Relaxed structures: amorphous SiO2/HfO2 with an oxide layer of 75% Ag and 25% Ge

Each slab has the added oxide between SiO2 below and HfO2 above. Learned potentials melted, quenched and relaxed it. DFT then relaxed only its middle, for up to 12 steps.

A slab (Ag6Ge2Hf24O103Si24), relaxed in r2SCAN:
159
Lattice="10.5 0 0 0 10.5 0 0 0 29" pbc="T T F"
O 4.819 0.511 5.486
O 2.461 5.691 5.649
O 5.513 8.206 5.638
O 10.147 10.12 5.726
O 2.208 0.648 5.814
O 3.628 3.132 5.84
O 5.112 5.533 5.826
O 7.657 6.452 5.791
O 1.726 8.403 5.753
O 7.354 10.024 5.753
O 10.402 6.494 6.019
Si 5.764 9.775 6.081
Si 3.611 1.467 6.162
Si 6.106 6.777 6.229
Si 1.202 9.896 6.232
Si 3.704 4.766 6.252
Si 1.471 6.856 6.287
Si 8.765 9.824 6.57
Si 8.962 6.721 6.761
O 8.879 8.307 7.166
O 5.441 9.821 7.688
O 8.666 0.412 7.76
O 3.866 1.414 7.763
O 6.324 6.992 7.835
O 1.096 9.805 7.837
O 8.414 3.063 7.908
O 3.632 4.993 7.873
O 1.766 6.825 7.896
O 8.94 5.704 8.041
Si 5.03 0.634 8.579
O 6.371 1.542 8.63
Si 7.987 1.631 8.557
Si 3.048 6.274 8.717
Si 8.961 4.293 8.838
O 4.09 7.516 8.916
O 1.18 1.494 9.185
O 0.04 3.918 9.198
Si 5.66 7.353 9.238
Si 1.003 10.387 9.373
O 6.235 8.706 9.949
O 7.815 4.392 10.035
O 4.63 0.283 10.078
O 8.553 1.537 10.066
Si 0.893 2.809 10.089
O 2.791 5.579 10.097
Ag 8.422 9.075 10.06
O 2.166 9.555 10.138
O 6.009 6.241 10.309
O 10.196 10.258 10.366
O 2.37 3.2 10.656
O 4.999 3.962 10.682
Si 6.444 4.787 10.859
Si 3.439 4.38 10.962
Si 5.37 9.67 10.995
O 0.035 2.395 11.42
Si 9.435 1.117 11.493
Si 2.597 8.89 11.552
O 2.082 7.378 11.681
O 4.214 8.816 11.68
O 6.469 10.229 11.955
O 6.747 4.889 12.41
O 3.234 5.017 12.439
O 8.146 1.497 12.491
O 10.188 0.334 12.807
Si 2.226 6.253 12.842
O 2.035 9.741 12.783
O 0.702 5.659 13.055
Si 6.961 0.662 13.225
Ag 0.991 3.035 13.501
O 10.32 8.329 13.508
Si 0.597 9.757 13.56
O 8.618 6.107 13.752
O 5.772 1.494 13.915
Si 7.21 5.329 13.906
Ge 10.184 6.694 14.094
O 2.646 6.897 14.243
Ag 4.058 2.796 14.311
O 7.267 10.133 14.443
O 6.185 6.357 14.589
O 7.338 3.908 14.676
O 2.345 3.946 14.975
O 1.063 10.156 15.069
O 4.476 8.838 15.601
O 3.947 0.863 15.73
O 0.224 6.509 15.741
Hf 5.87 0.194 15.811
Ag 0.18 1.475 15.753
Hf 2.355 5.647 15.82
O 9.666 3.34 16.146
Ge 7.92 3.197 16.155
Hf 2.855 9.797 16.173
Hf 5.634 7.233 16.263
O 7.226 1.596 16.601
O 4.139 5.952 16.63
Ag 4.678 3.606 16.955
O 6.438 9.191 17.143
O 1.664 8.326 17.311
O 7.094 6.652 17.423
O 7.12 3.967 17.488
O 1.461 5.333 17.634
O 1.595 2.196 17.702
Hf 0.057 7.074 17.864
O 3.374 10.194 18.069
Hf 0.072 3.499 18.165
O 5 1.709 18.338
O 9.259 8.524 18.348
O 9.444 5.4 18.485
O 9.047 2.334 18.666
Ag 9.958 0.273 18.773
Hf 6.929 2.026 18.861
Hf 7.362 8.796 18.899
Hf 3.007 1.753 19.036
Hf 7.496 5.41 19.015
O 3.64 3.733 19.092
O 3.711 7.177 19.168
Hf 2.517 8.762 19.21
Hf 2.729 5.413 19.303
O 6.845 0.111 19.594
O 1.097 7.175 19.612
O 1.542 0.145 19.718
O 6.542 3.766 19.773
O 1.134 3.863 19.763
O 6.664 7.151 19.76
O 2.539 1.921 21.328
O 7.791 1.921 21.346
O 2.534 5.419 21.327
O 7.787 5.425 21.345
O 2.54 8.934 21.329
O 7.795 8.931 21.346
O 0.009 1.921 21.532
O 5.266 1.923 21.538
O 0.006 5.42 21.528
O 5.261 5.425 21.532
O 0.012 8.923 21.534
O 5.266 8.926 21.537
Hf 1.127 0.173 21.814
Hf 6.381 0.174 21.831
Hf 1.123 3.671 21.811
Hf 6.377 3.674 21.828
Hf 1.121 7.172 21.81
Hf 6.376 7.174 21.829
Hf 3.786 1.922 22.919
Hf 9.043 1.919 22.928
Hf 3.785 5.422 22.916
Hf 9.041 5.419 22.927
Hf 3.789 8.926 22.917
Hf 9.046 8.921 22.929
O 2.495 0.178 23.289
O 7.75 0.173 23.307
O 10.193 0.17 23.349
O 2.492 3.674 23.285
O 4.931 3.676 23.346
O 7.745 3.672 23.302
O 10.188 3.67 23.346
O 2.492 7.175 23.279
O 4.931 7.173 23.347
O 7.746 7.173 23.302
O 10.188 7.167 23.344
O 4.935 0.173 23.351

A slab (Ag6Ge2Hf24O103Si24), relaxed in r2SCAN:
159
Lattice="10.5 0 0 0 10.5 0 0 0 29" pbc="T T F"
O 3.032 5.545 5.384
O 1.016 7.548 5.418
O 3.666 2.724 5.46
O 10.329 9.98 5.609
O 8.821 7.913 5.685
O 4.324 0.111 5.845
O 6.169 8.656 5.809
O 1.853 0.997 5.992
O 6.963 6.157 6.048
O 3.54 8.05 6.046
O 9.912 2.078 6.105
Si 3.625 4.202 6.15
Si 2.386 6.914 6.065
Si 10.304 8.427 6.087
Si 3.38 1.358 6.312
Si 0.332 0.782 6.427
Si 7.364 7.682 6.352
Si 4.714 9.126 6.39
O 7.902 3.769 6.537
O 5.187 4.408 6.517
O 10.488 4.592 6.829
Si 6.7 4.818 6.894
Si 9.413 3.357 6.972
O 2.556 3.998 7.373
O 1.871 6.428 7.549
O 10.494 8.426 7.717
Si 1.29 4.928 7.785
O 3.558 1.579 7.919
O 0.295 0.471 8.031
O 7.48 7.823 7.952
O 4.841 9.188 7.991
O 9.469 2.91 8.533
O 6.757 5.049 8.506
Si 10.331 9.633 8.806
O 4.723 3.605 9.133
Si 4.339 2.078 9.207
O 8.731 9.725 9.153
O 5.564 0.997 9.312
O 0.902 4.502 9.303
Si 7.702 8.488 9.37
Si 5.152 9.913 9.403
Si 10.309 3.396 9.848
Si 5.819 4.668 9.759
O 6.381 9.119 10.051
O 5.139 6.041 10.31
O 8.126 7.232 10.294
O 0.365 9.181 10.295
O 3.837 9.883 10.369
O 3.352 1.964 10.464
O 0.451 2.193 10.741
Ag 2.127 7.604 10.742
O 9.312 4.132 10.82
O 6.729 4.034 10.937
Si 3.456 0.634 11.362
Si 8.082 4.207 11.843
Si 4.969 6.534 11.881
Si 7.932 7.172 11.911
O 1.996 0.443 11.986
Si 10.317 9.123 11.952
Si 0.648 1.35 12.12
O 3.796 7.547 12.145
O 9.945 0.228 12.234
O 8.851 8.445 12.334
O 4.62 0.863 12.433
O 8.318 5.711 12.44
O 6.364 7.325 12.356
O 4.74 5.096 12.601
O 0.955 8.425 12.756
O 8.132 3.148 13.042
Ag 7.856 0.672 13.345
O 0.722 2.125 13.521
Ag 2.981 8.961 13.661
Si 4.261 4.352 13.943
Si 4.803 1.388 13.994
O 2.707 3.868 13.984
O 5.159 2.993 14.072
Ag 5.936 8.819 14.372
O 6.012 0.518 14.553
O 3.291 1.173 14.613
Ge 1.99 2.42 14.734
Hf 8.158 3.691 15.068
O 4.424 5.487 15.093
O 7.316 5.417 15.168
O 9.929 3.735 15.787
Hf 5.906 6.149 16.304
O 6.686 7.997 16.304
O 1.561 2.427 16.379
O 7.204 2.738 16.411
Ag 2.703 5.478 16.425
Hf 0.069 3.399 17.659
O 4.553 7.037 17.701
O 5.877 4.897 17.831
Ag 3.283 2.989 17.918
O 1.425 4.843 17.945
O 8.987 7.397 17.986
O 1.764 7.457 17.976
O 8.892 9.89 18.045
O 8.788 4.628 18.065
Hf 7.24 8.659 18.127
O 5.302 9.66 18.194
O 1.794 9.931 18.184
O 9.108 2.166 18.348
O 5.215 2.245 18.408
Hf 7.143 3.277 18.352
Hf 0.09 8.569 18.465
Hf 3.482 8.611 18.466
O 1.282 2.122 19.114
O 6.895 7.194 19.418
Hf 5.436 0.706 19.546
Hf 5.191 5.97 19.519
Hf 8.808 5.979 19.514
Ge 1.734 0.558 19.63
Hf 8.77 0.711 19.587
Hf 1.74 5.984 19.581
O 7.133 1.875 19.861
O 3.521 4.835 19.971
O 0.083 7.329 19.958
O 3.556 7.454 20.004
O 7.134 9.91 19.967
O 0.127 10.14 20.032
O 3.45 10.378 19.978
O 7.025 4.717 20.052
O 0.033 4.785 20.058
O 1.796 0.674 21.688
O 5.303 0.676 21.683
O 8.806 0.67 21.692
O 1.792 5.921 21.688
O 5.302 5.921 21.684
O 8.798 5.92 21.688
O 1.796 3.397 21.877
O 5.299 3.4 21.877
O 8.797 3.393 21.877
O 1.801 8.649 21.879
O 8.807 8.646 21.879
O 5.305 8.651 21.868
Hf 0.046 4.516 22.17
Hf 3.547 4.517 22.17
Hf 7.051 4.517 22.171
Hf 0.053 9.769 22.177
Hf 3.554 9.768 22.166
Hf 7.057 9.769 22.166
Hf 1.799 1.932 23.269
Hf 5.301 1.934 23.266
Hf 8.799 1.932 23.272
Hf 1.798 7.183 23.268
Hf 5.3 7.186 23.261
Hf 8.8 7.181 23.27
O 0.054 0.643 23.649
O 3.555 0.644 23.633
O 7.051 0.645 23.635
O 0.048 5.892 23.64
O 3.548 5.896 23.634
O 7.051 5.895 23.64
O 0.047 3.084 23.697
O 3.548 3.085 23.697
O 7.048 3.086 23.701
O 0.05 8.334 23.704
O 3.554 8.335 23.691
O 7.048 8.336 23.691

A slab (Ag6Ge2Hf24O103Si24), relaxed in r2SCAN:
159
Lattice="10.5 0 0 0 10.5 0 0 0 29" pbc="T T F"
O 9.397 2.346 5.477
O 0.727 4.237 5.511
O 8.346 4.826 5.484
O 1.41 1.772 5.947
Si 9.644 3.925 5.879
O 10.32 10.194 5.968
O 6.551 6.678 6.09
O 3.377 3.662 6.154
Si 10.37 1.303 6.263
Si 1.814 3.294 6.357
O 2.364 9.515 6.472
Si 7.235 5.285 6.6
O 6.019 4.172 6.745
O 4.699 8.564 6.696
Si 0.819 9.331 6.923
O 4.219 6.012 7.015
Si 4.443 4.417 7.138
Si 5.361 7.169 7.082
O 0.429 7.787 7.251
O 9.6 4.135 7.466
Si 3.451 9.07 7.6
O 9.992 1.498 7.844
O 1.483 3.366 7.955
O 7.773 5.666 8.11
O 2.749 7.837 8.438
O 0.869 9.965 8.423
Si 0.24 4.218 8.584
Si 1.226 7.245 8.6
O 5.928 7.349 8.61
O 4.053 10.207 8.603
O 4.112 3.984 8.663
O 0.948 5.666 8.696
Si 10.428 0.563 9.098
Si 7.149 6.565 9.317
O 9.064 10.401 9.596
O 6.442 0.39 9.681
O 9.859 3.737 9.854
O 8.167 7.647 9.996
O 0.558 7.736 9.967
Si 4.922 10.37 9.98
Si 3.536 4.234 10.178
O 0.769 1.267 10.27
O 2.022 3.62 10.382
Si 7.839 0.406 10.499
O 6.575 5.627 10.506
O 3.435 5.794 10.63
O 4.178 1.017 10.807
O 8.225 1.897 11.049
O 4.995 9.122 11.018
Si 1.277 2.455 11.241
Si 9.152 3.244 11.231
O 4.411 3.465 11.334
Si 0.519 7.382 11.533
Si 8.338 8.206 11.538
O 7.749 9.739 11.638
Si 3.964 2.052 11.995
O 8.323 4.38 11.952
Si 7.128 5.49 12.044
O 2.043 7.669 12.036
O 9.88 8.433 12.045
O 10.49 2.914 12.121
O 0.161 5.927 12.119
Si 3.159 6.462 12.1
O 2.371 1.99 12.317
O 7.736 6.983 12.423
Si 4.886 8.806 12.631
O 4.447 7.239 12.658
O 6.112 5.006 13.144
O 2.637 5.319 13.136
O 3.742 9.759 13.333
O 4.635 1.711 13.445
O 6.181 8.936 13.552
Hf 0.791 5.354 13.977
Ag 7.283 0.197 14.102
Ag 1.214 9.64 14.074
Ag 4.303 4.133 14.347
Si 3.92 0.5 14.409
O 0.528 7.28 14.597
O 10.109 3.938 14.769
O 2.448 0.856 14.918
Ag 7.072 4.556 14.978
Ag 5.948 7.263 14.951
O 8.539 1.505 15.264
O 4.959 0.18 15.609
Ag 2.183 2.87 15.672
O 9.492 9.455 15.705
O 1.83 5.107 15.778
Ge 9.844 7.771 15.77
Ge 9.201 2.989 15.889
O 8.682 6.518 15.949
O 5.052 5.525 15.977
O 8.11 4.045 16.843
Hf 8.596 0.263 17.017
O 10.005 2.11 17.264
O 0.126 7.425 17.421
O 7.016 9.527 17.417
Hf 5.309 0.558 17.532
O 7.011 1.611 17.542
O 3.779 1.849 17.468
Hf 1.761 5.957 17.527
O 3.381 7.276 17.532
Hf 4.943 5.831 17.831
Hf 8.793 5.811 17.921
O 6.869 6.651 17.89
O 0.179 4.818 18.149
O 3.101 4.748 18.337
O 9.336 9.893 18.631
O 5.48 4.146 18.769
O 4.978 9.568 18.863
Hf 6.83 8.287 19.017
O 1.792 9.638 19.007
Hf 3.62 2.943 19.059
Hf 7.073 2.966 19.085
Hf 10.327 3.04 19.103
Hf 3.336 8.449 19.176
Hf 0.14 8.585 19.195
O 8.518 4.378 19.333
O 1.686 2.307 19.522
O 8.758 7.287 19.49
O 5.301 1.75 19.601
O 8.757 1.843 19.646
O 1.693 7.049 19.592
O 5.146 7.153 19.613
O 3.471 3.046 21.231
O 6.971 3.048 21.232
O 10.465 3.05 21.233
O 3.47 8.297 21.243
O 6.971 8.3 21.244
O 10.463 8.301 21.245
O 3.472 0.519 21.428
O 6.973 0.519 21.432
O 10.472 0.521 21.432
O 3.473 5.772 21.435
O 6.974 5.773 21.436
O 10.473 5.774 21.439
Hf 1.722 1.635 21.714
Hf 5.224 1.634 21.714
Hf 8.722 1.637 21.717
Hf 1.722 6.887 21.728
Hf 5.224 6.886 21.728
Hf 8.722 6.89 21.732
Hf 3.473 4.297 22.817
Hf 6.974 4.297 22.82
Hf 10.473 4.298 22.82
Hf 3.472 9.553 22.823
Hf 6.972 9.552 22.826
Hf 10.471 9.554 22.827
O 1.723 0.2 23.245
O 5.221 0.199 23.246
O 8.722 0.201 23.248
O 1.721 3.004 23.185
O 5.222 3.003 23.186
O 8.721 3.005 23.192
O 5.223 5.444 23.25
O 1.719 8.258 23.198
O 5.221 8.257 23.2
O 8.72 8.258 23.206
O 1.726 5.445 23.251
O 8.724 5.446 23.252

A slab (Ag6Ge2Hf24O103Si24), relaxed in r2SCAN:
159
Lattice="10.5 0 0 0 10.5 0 0 0 29" pbc="T T F"
O 9.19 0.723 5.34
O 6.332 1.3 5.319
O 3.861 0.31 5.482
O 1.359 10.039 5.566
O 3.289 8.157 5.746
O 3.444 5.372 5.899
Si 7.74 1.018 6.093
Si 2.856 9.693 6.128
Si 10.483 0.13 6.211
Si 4.929 1.329 6.173
O 4.402 2.863 6.253
Si 3.821 6.833 6.525
O 5.456 6.79 6.542
Si 3.469 4.04 6.848
O 7.414 4.981 6.812
O 1.947 3.514 6.898
O 8.003 7.577 6.908
O 7.447 10.14 6.875
O 9.841 3.925 7.046
O 0.426 1.409 7.081
O 7.867 2.301 7.08
O 9.927 9.384 7.084
Si 6.879 6.454 7.237
Si 0.567 2.962 7.472
Si 8.284 3.799 7.508
Si 8.409 9.022 7.513
O 5.157 0.792 7.706
O 3.045 9.826 7.759
O 3.082 6.84 8.003
O 3.98 4.497 8.353
O 5.314 8.679 8.527
Si 4.472 10.071 8.532
O 6.716 6.516 8.856
O 0.556 2.949 9.09
O 8.104 3.951 9.1
O 8.279 9.181 9.105
Si 3.409 5.792 9.199
Si 5.724 7.527 9.636
Si 9.58 3.482 9.844
O 4.366 0.058 10.061
O 2.133 5.406 10.093
O 4.49 6.586 10.139
O 9.094 2.166 10.634
O 10.062 4.813 10.617
Si 8.02 8.911 10.694
O 3.913 2.564 10.784
O 6.536 8.241 10.835
O 6.389 1.68 10.921
Si 4.802 1.27 11.068
Si 0.999 5.34 11.266
Si 7.893 1.411 11.438
O 8.128 10.333 11.425
Ag 1.81 2.331 11.466
O 9.077 7.99 11.469
O 0.79 6.832 11.851
Ag 4.411 4.037 12.19
O 1.316 4.292 12.439
O 4.56 0.683 12.568
Si 10.121 7.651 12.666
O 8.173 1.942 12.924
O 0.311 8.997 13.336
Ag 9.6 4.51 13.373
O 2.853 9.367 13.476
O 4.937 5.232 13.823
Si 3.763 0.152 13.863
O 9.494 6.772 13.868
Ag 2.635 5.416 14.063
Si 1.609 8.802 14.348
O 2.733 1.356 14.435
Si 7.932 2.271 14.466
O 7.297 3.761 14.504
O 1.52 7.261 14.817
Ge 5.713 4.322 15.03
O 4.762 10.266 15.036
O 7.245 1.072 15.232
O 9.401 2.472 15.168
O 4.937 2.651 15.334
Ag 10.044 0.275 15.665
Ge 3.176 2.516 15.672
O 1.62 9.583 15.797
O 2.345 3.958 15.94
O 10.22 4.858 15.869
Hf 10.246 6.866 15.886
O 9.171 8.655 15.933
Hf 5.696 0.807 16.426
Si 9.865 3.404 16.449
O 5.824 4.908 16.624
O 0.488 2.476 17.145
O 3.507 2.222 17.507
O 1.112 7.092 17.519
O 8.727 3.675 17.607
O 6.814 10.13 17.628
O 9.159 6.828 17.746
Hf 8.523 8.871 17.747
Hf 2.066 8.977 17.697
O 4.066 10.369 17.721
O 6.381 2.153 17.83
O 6.812 7.676 17.939
O 3.664 7.85 17.917
O 0.005 9.393 18.096
Hf 1.92 3.551 18.177
Hf 5.253 3.872 18.233
O 3.474 4.708 18.398
Hf 5.258 8.828 18.505
O 0.3 4.52 18.979
Si 9.206 3.962 19.138
Hf 0.011 6.651 19.276
O 1.955 10.473 19.296
O 8.692 0.03 19.416
O 6.247 4.942 19.415
Hf 3.662 1.095 19.469
Hf 7.004 1.14 19.51
Ag 3.086 6.389 19.6
Hf 7.188 6.573 19.59
O 2.172 2.551 19.881
O 8.812 5.332 19.895
O 5.406 10.43 19.872
O 5.202 2.5 19.989
O 8.693 2.686 19.986
O 8.97 7.974 19.999
O 1.307 8.124 19.983
Hf 0.099 10.016 19.961
O 5.497 7.691 20.121
O 0.081 1.283 21.681
O 3.577 1.284 21.683
O 7.08 1.283 21.682
O 0.081 6.534 21.685
O 3.578 6.533 21.686
O 7.077 6.535 21.686
O 0.078 3.805 21.874
O 3.579 3.805 21.878
O 7.079 3.805 21.877
O 0.079 9.055 21.876
O 3.582 9.058 21.875
O 7.078 9.055 21.879
Hf 1.828 2.687 22.166
Hf 5.328 2.688 22.167
Hf 8.829 2.687 22.166
Hf 1.83 7.938 22.169
Hf 5.327 7.936 22.172
Hf 8.829 7.937 22.17
Hf 0.08 0.022 23.262
Hf 3.58 0.022 23.264
Hf 7.079 0.021 23.265
Hf 0.079 5.271 23.264
Hf 3.578 5.271 23.267
Hf 7.079 5.271 23.265
O 1.827 1.311 23.639
O 5.33 1.306 23.634
O 8.829 1.307 23.635
O 1.829 6.562 23.642
O 5.326 6.557 23.642
O 8.829 6.558 23.639
O 1.826 4.12 23.693
O 5.33 4.116 23.696
O 8.829 4.118 23.694
O 1.83 9.371 23.692
O 5.328 9.365 23.701
O 8.83 9.368 23.697

A slab (Ag6Ge2Hf24O103Si24), relaxed in r2SCAN:
159
Lattice="10.5 0 0 0 10.5 0 0 0 29" pbc="T T F"
O 3.067 4.83 5.414
O 5.625 4.54 5.534
O 4.667 7.1 5.482
O 2.52 8.545 5.609
O 5.421 1.825 5.795
O 1.335 2.779 5.824
Si 4.436 5.567 5.928
O 0.04 7.7 5.944
O 4.965 9.688 5.927
O 0.708 10.421 5.867
O 9.241 5.176 6.055
Si 4.02 8.399 6.218
O 3.071 0.876 6.315
O 7.597 3.036 6.293
Si 1.106 8.886 6.327
Si 1.522 1.25 6.429
Si 5.995 3.208 6.399
Si 2.011 4.146 6.456
Si 4.64 0.647 6.561
Si 10.241 6.297 6.722
O 1.077 5.396 6.91
Si 8.636 4.002 7.024
O 4.352 5.691 7.549
O 9.753 3.099 7.765
O 2.792 3.655 7.809
O 3.855 8.33 7.848
O 5.402 3.393 7.923
O 1.115 1.322 7.974
O 1.316 8.785 7.953
O 5.012 0.699 8.145
O 9.558 6.74 8.141
O 7.817 4.798 8.18
Si 4.153 4.334 8.408
Si 10.461 2.067 8.783
Si 2.661 8.774 8.871
Si 8.626 5.834 9.11
O 9.682 0.848 9.494
O 5.619 8.95 9.649
O 3.186 10.138 9.554
Si 4.815 10.391 9.567
O 7.525 6.912 9.693
O 0.537 3.124 9.919
O 4.213 4.503 9.989
O 8.065 9.491 9.985
Ag 6.542 2.525 10.123
O 0.859 5.921 10.135
O 2.469 7.767 10.095
O 10.495 8.658 10.209
O 9.127 4.9 10.346
Si 6.987 8.341 10.272
Si 9.532 9.981 10.43
Si 0.19 4.543 10.66
Si 1.005 7.458 10.743
O 5.213 0.812 10.797
Si 4.615 4.609 11.581
O 5.436 5.988 11.811
O 6.817 8.164 11.896
O 5.516 3.384 12.043
O 9.588 10.443 11.96
Ag 3.663 1.509 12.094
O 0.538 4.338 12.221
O 0.965 7.451 12.326
O 3.192 4.752 12.362
Ag 0.624 1.201 12.518
Si 6.135 7.031 12.826
Ag 2.945 7.48 13.027
Si 1.899 4.076 13.084
Ag 9.568 8.568 13.212
O 2.109 2.486 13.257
Ag 6.102 2.143 13.664
O 7.348 6.423 13.757
O 4.975 7.571 13.834
O 1.736 4.843 14.522
O 8.046 4.219 14.969
O 1.378 10.433 15.037
O 0.271 7.949 15.117
Si 7.408 5.712 15.225
O 6.715 1.088 15.388
O 9.625 1.905 15.407
O 2.871 8.137 15.595
Si 1.47 8.902 15.607
Ge 0.727 1.363 15.829
O 5.938 5.841 15.892
Hf 4.851 7.534 15.907
O 8.633 9.407 15.903
O 6.11 8.997 15.957
Si 7.202 10.201 16.032
O 2.015 2.57 16.061
Ge 8.882 3.316 16.212
O 8.399 6.404 16.32
Hf 1.762 4.672 16.445
Hf 9.611 7.863 16.767
O 10.286 4.059 16.972
O 3.423 5.734 17.17
O 1.077 8.917 17.242
O 7.606 3.251 17.443
O 0.773 6.253 17.491
O 7.288 0.281 17.597
O 0.829 0.973 17.562
O 4.274 0.612 17.739
O 4.335 3.186 17.669
O 4.252 8.154 17.811
Hf 2.712 1.94 17.961
Hf 5.973 1.945 17.969
Hf 2.417 7.408 18.118
O 2.022 3.78 18.534
O 9.434 8.761 18.625
Hf 4.29 4.812 19.035
Hf 0.62 10.116 19.116
Hf 7.644 4.574 19.25
Hf 0.241 4.728 19.174
Hf 4.448 9.659 19.211
Hf 7.787 9.798 19.275
O 5.995 3.403 19.421
O 6.162 8.725 19.438
O 9.319 3.496 19.489
O 5.892 5.898 19.458
O 9.242 6.045 19.548
O 2.383 8.908 19.455
O 2.273 0.98 19.646
O 2.583 6.089 19.644
O 9.433 0.596 19.693
O 5.957 0.787 19.653
O 0.658 4.887 21.273
O 4.155 4.885 21.275
O 7.655 4.886 21.273
O 0.657 10.137 21.272
O 4.156 10.135 21.273
O 7.657 10.136 21.27
O 0.658 2.164 21.466
O 4.158 2.163 21.467
O 7.657 2.163 21.466
O 0.658 7.413 21.467
O 4.157 7.412 21.47
O 7.658 7.412 21.466
Hf 5.907 1.05 21.756
Hf 2.407 1.05 21.757
Hf 9.408 1.051 21.755
Hf 2.406 6.299 21.759
Hf 5.907 6.299 21.758
Hf 9.408 6.3 21.757
Hf 0.658 3.635 22.856
Hf 4.158 3.635 22.857
Hf 7.657 3.635 22.857
Hf 0.658 8.887 22.857
Hf 4.158 8.885 22.857
Hf 7.658 8.886 22.854
O 2.404 4.93 23.233
O 5.907 4.931 23.232
O 9.407 4.929 23.23
O 2.405 10.18 23.23
O 5.908 10.181 23.229
O 9.406 10.18 23.227
O 2.408 2.488 23.281
O 5.907 2.49 23.281
O 9.407 2.488 23.28
O 2.407 7.739 23.282
O 5.909 7.74 23.28
O 9.408 7.739 23.281

A slab (Ag6Ge2Hf24O103Si24), relaxed in r2SCAN:
159
Lattice="10.5 0 0 0 10.5 0 0 0 28" pbc="T T F"
O 4.816 9.271 5.07
O 5.303 1.534 5.196
O 2.946 6.941 5.293
O 7.318 10.379 5.281
O 1.127 8.597 5.384
O 5.71 4.229 5.497
Si 5.718 0.02 5.643
O 1.994 0.681 5.713
O 5.503 6.865 5.778
Si 4.252 7.87 5.786
O 0.053 6.23 5.86
O 3.381 3.003 6.044
O 7.854 5.862 5.996
Si 1.434 7.113 5.979
O 9.991 10.393 5.987
Si 5.011 2.874 6.078
O 0.699 2.908 6.153
Si 1.025 9.971 6.212
Si 8.499 0.38 6.293
O 8.59 2.023 6.271
Si 6.28 5.552 6.284
Si 2.096 2.129 6.469
Si 9.253 5.872 6.828
Si 9.8 2.844 7
O 5.594 0.103 7.267
O 3.852 8.416 7.252
O 9.397 4.352 7.367
O 5.571 2.79 7.623
O 1.685 7.072 7.598
O 1.512 9.627 7.742
O 8.112 10.235 7.736
O 6.005 5.307 7.885
O 2.183 1.842 8.074
O 9.069 6.907 8.091
Si 2.499 8.381 8.134
O 10.091 1.973 8.337
Si 6.66 10.375 8.448
Si 5.738 3.947 8.761
Si 1.01 2.15 9.211
O 7.263 3.599 9.256
Ag 10.332 9.489 9.439
O 0.302 5.785 9.461
O 6.591 1.067 9.58
Si 9.409 6.548 9.668
O 2.725 8.404 9.7
O 6.784 9.241 9.665
O 1.445 3.555 9.869
O 4.82 3.961 10.074
O 2.81 5.831 10.216
Si 1.389 5.082 10.402
O 0.645 1.193 10.496
O 8.443 5.471 10.491
O 9.375 7.865 10.552
Si 7.98 3.899 10.65
Si 7.147 10.496 10.714
Si 3.246 7.302 10.825
O 8.74 0.265 10.901
O 9.199 2.906 11.009
Ag 6.645 6.773 11.22
O 4.739 7.532 11.194
Si 9.772 1.428 11.433
Si 5.217 3.59 11.643
O 6.839 3.799 11.802
O 4.798 2.059 11.899
O 0.861 5.303 11.926
O 6.462 0.019 12.135
O 2.288 7.505 12.134
Ag 8.9 7.442 12.623
O 4.51 4.586 12.661
Si 5.22 0.816 12.865
O 9.983 1.257 12.992
Si 1.516 6.368 13.004
O 4.054 10.257 13.021
Ag 4.544 8.288 13.692
O 2.444 5.436 13.906
O 0.484 7.247 13.887
Ag 2.302 10.131 14.095
O 5.784 1.467 14.229
Si 3.989 5.039 14.158
O 8.75 6.058 14.367
Ag 6.758 6.362 14.527
O 4.713 6.405 14.643
Hf 9.911 1.012 14.999
O 4.164 3.875 15.237
O 7.923 10.26 15.175
Ge 10.075 6.604 15.326
O 0.63 9.989 15.284
O 0.595 2.521 15.535
Ge 6.851 1.165 15.564
O 8.312 2.268 15.703
O 0.931 5.812 16.054
O 9.604 7.881 16.537
O 2.682 9.198 16.745
O 6.148 2.412 16.777
Hf 0.69 3.959 16.856
O 9.299 5.07 16.948
O 6.064 10.446 16.861
O 6.193 7.862 16.981
O 9.527 10.497 17.03
O 6.256 4.944 17.133
Hf 7.845 9.093 17.145
Hf 4.526 3.765 17.229
Hf 0.781 9.214 17.25
Hf 7.898 3.595 17.41
O 2.596 4.429 17.386
Hf 4.488 8.998 17.371
O 9.915 2.805 17.959
O 4.146 7.323 18.38
O 0.952 7.453 18.39
O 4.306 2.277 18.501
Hf 6.165 6.369 18.542
Hf 5.86 1.156 18.629
Hf 2.525 6.057 18.637
Hf 9.62 6.315 18.581
O 8 7.512 18.595
Hf 9.451 1.051 18.713
O 7.648 2.197 18.835
O 7.808 10.141 18.928
O 0.732 4.971 19.026
O 4.447 4.99 19.02
O 4.616 10.016 19.018
O 0.626 10.261 18.964
O 7.878 4.983 19.078
O 2.58 0.857 20.696
O 6.076 0.853 20.697
O 9.58 0.852 20.702
O 2.582 6.106 20.703
O 6.078 6.103 20.706
O 9.577 6.102 20.706
O 2.575 3.58 20.898
O 6.076 3.579 20.897
O 9.581 3.576 20.897
O 2.576 8.831 20.901
O 6.079 8.825 20.896
O 9.577 8.827 20.893
Hf 0.827 4.691 21.19
Hf 4.326 4.693 21.191
Hf 7.829 4.692 21.188
Hf 0.826 9.943 21.183
Hf 4.329 9.94 21.184
Hf 7.827 9.942 21.183
Hf 2.577 2.104 22.283
Hf 6.075 2.105 22.281
Hf 9.578 2.106 22.284
Hf 2.577 7.356 22.288
Hf 6.078 7.354 22.288
Hf 9.578 7.359 22.285
O 0.835 0.81 22.656
O 4.329 0.81 22.655
O 7.82 0.814 22.653
O 0.826 3.25 22.716
O 4.323 3.251 22.712
O 7.829 3.253 22.708
O 0.834 6.063 22.66
O 4.328 6.06 22.665
O 7.829 6.062 22.661
O 0.823 8.504 22.71
O 4.329 8.5 22.709
O 7.828 8.504 22.709
